Relaxed surfaces of CaIn5O8 (P4332)

Miller indices refer to the conventional cell with roughly a = 9.3 Å. A slab's termination, or an adsorbate's site, needn't be the most stable one. Unless it was free, the lattice is the bulk crystal's, which may come from another functional.

A (100) slab (4 Ca, 20 In and 32 O atoms), relaxed in RPBE:
56
Lattice="9.4351 0 0 0 9.4351 0 0 0 24.495" pbc="T T F"
In 9.339 9.282 7.373
Ca 8.252 3.583 8.651
O 1.342 8.115 8.698
O 5.727 8.388 8.741
O 1.142 3.699 8.769
O 8.424 5.917 8.779
O 3.636 1.005 8.876
In 5.853 1.101 8.927
O 8.115 1.111 8.87
O 6.017 3.184 8.909
In 1.16 5.87 8.907
In 3.543 8.273 8.916
O 3.311 6.141 8.961
In 7.054 7.099 9.847
In 2.388 2.433 9.865
In 8.304 1.199 11.046
In 5.918 3.538 11.015
O 5.807 5.776 11.036
O 6.02 1.252 11.137
O 8.159 3.432 11.064
O 1.288 5.932 11.1
In 3.554 5.897 11.092
O 3.538 8.164 11.139
Ca 1.176 8.288 11.086
O 1.101 1.222 11.186
O 3.666 3.633 11.192
O 8.246 8.37 11.182
In 0.007 4.678 12.194
In 4.725 0.04 12.302
O 8.384 1.084 13.303
O 5.819 3.496 13.309
O 3.528 5.783 13.313
O 3.442 1.286 13.431
O 1.303 3.466 13.358
In 3.586 3.518 13.449
Ca 5.894 5.865 13.409
O 8.256 5.988 13.356
O 6.006 8.221 13.395
In 8.271 8.256 13.403
In 1.2 1.18 13.48
O 1.089 8.377 13.459
In 7.106 2.285 14.63
In 2.337 7.054 14.648
O 8.028 8.012 15.534
O 1.3 1.533 15.586
In 1.135 3.617 15.568
O 3.397 3.606 15.625
O 8.353 3.712 15.619
In 8.261 5.88 15.579
In 5.878 8.283 15.588
O 5.859 1.019 15.726
O 3.706 8.236 15.716
Ca 3.534 1.135 15.844
O 1.009 5.765 15.754
O 6.059 6.038 15.797
In 4.622 4.871 17.122

A (100) slab with H added as an adsorbate (4 Ca, 1 H, 20 In and 32 O atoms), relaxed in RPBE with the first 41 atoms held:
57
Lattice="9.4351 0 0 0 9.4351 0 0 0 24.495" pbc="T T F"
In 9.339 9.282 6.123
Ca 8.252 3.583 7.401
O 1.342 8.115 7.448
O 1.142 3.699 7.519
O 8.424 5.917 7.529
O 5.727 8.388 7.491
O 3.636 1.005 7.626
O 8.115 1.111 7.62
In 5.853 1.101 7.677
O 6.017 3.184 7.659
In 1.16 5.87 7.657
O 3.311 6.141 7.711
In 3.543 8.273 7.666
In 2.388 2.433 8.615
In 7.054 7.099 8.597
In 8.304 1.199 9.796
O 8.159 3.432 9.814
In 5.918 3.538 9.765
O 5.807 5.776 9.786
O 1.288 5.932 9.85
In 3.554 5.897 9.842
Ca 1.176 8.288 9.836
O 1.101 1.222 9.936
O 6.02 1.252 9.887
O 3.666 3.633 9.942
O 3.538 8.164 9.889
O 8.246 8.37 9.932
In 0.007 4.678 10.944
In 4.725 0.04 11.052
O 8.384 1.084 12.053
O 1.303 3.466 12.108
O 5.819 3.496 12.059
O 3.528 5.783 12.063
O 8.256 5.988 12.106
O 6.006 8.221 12.145
In 1.2 1.18 12.23
O 3.442 1.286 12.181
In 3.586 3.518 12.199
Ca 5.894 5.865 12.159
In 8.271 8.256 12.153
O 1.089 8.377 12.209
In 7.111 2.32 13.355
In 2.379 7.095 13.38
In 1.15 3.747 14.317
In 8.281 5.913 14.342
O 8.058 8.059 14.308
In 5.905 8.296 14.345
O 3.293 3.502 14.392
O 8.425 3.712 14.41
O 5.913 1.042 14.521
O 1.252 1.436 14.485
O 1.034 5.865 14.536
O 3.736 8.27 14.499
Ca 3.666 1.138 14.585
O 6.081 6.043 14.558
H 0.498 0.94 14.853
In 4.648 4.92 15.923

A (100) slab with H added as an adsorbate (4 Ca, 1 H, 20 In and 32 O atoms), relaxed in RPBE with the first 41 atoms held:
57
Lattice="9.4351 0 0 0 9.4351 0 0 0 24.495" pbc="T T F"
In 9.339 9.282 6.123
Ca 8.252 3.583 7.401
O 1.342 8.115 7.448
O 1.142 3.699 7.519
O 8.424 5.917 7.529
O 5.727 8.388 7.491
O 3.636 1.005 7.626
O 8.115 1.111 7.62
In 5.853 1.101 7.677
O 6.017 3.184 7.659
In 1.16 5.87 7.657
O 3.311 6.141 7.711
In 3.543 8.273 7.666
In 2.388 2.433 8.615
In 7.054 7.099 8.597
In 8.304 1.199 9.796
O 8.159 3.432 9.814
In 5.918 3.538 9.765
O 5.807 5.776 9.786
O 1.288 5.932 9.85
In 3.554 5.897 9.842
Ca 1.176 8.288 9.836
O 1.101 1.222 9.936
O 6.02 1.252 9.887
O 3.666 3.633 9.942
O 3.538 8.164 9.889
O 8.246 8.37 9.932
In 0.007 4.678 10.944
In 4.725 0.04 11.052
O 8.384 1.084 12.053
O 1.303 3.466 12.108
O 5.819 3.496 12.059
O 3.528 5.783 12.063
O 8.256 5.988 12.106
O 6.006 8.221 12.145
In 1.2 1.18 12.23
O 3.442 1.286 12.181
In 3.586 3.518 12.199
Ca 5.894 5.865 12.159
In 8.271 8.256 12.153
O 1.089 8.377 12.209
In 7.228 2.431 13.259
In 2.34 7.054 13.375
O 1.279 1.528 14.348
In 1.169 3.63 14.337
In 8.297 5.886 14.343
O 7.964 8.018 14.316
In 5.826 8.117 14.342
O 3.42 3.554 14.391
O 8.393 3.726 14.466
O 1.039 5.782 14.524
O 6.06 5.94 14.535
O 3.725 8.274 14.48
Ca 3.458 1.131 14.584
O 6.006 1.099 14.666
H 6.525 1.171 15.488
In 4.699 4.726 15.922
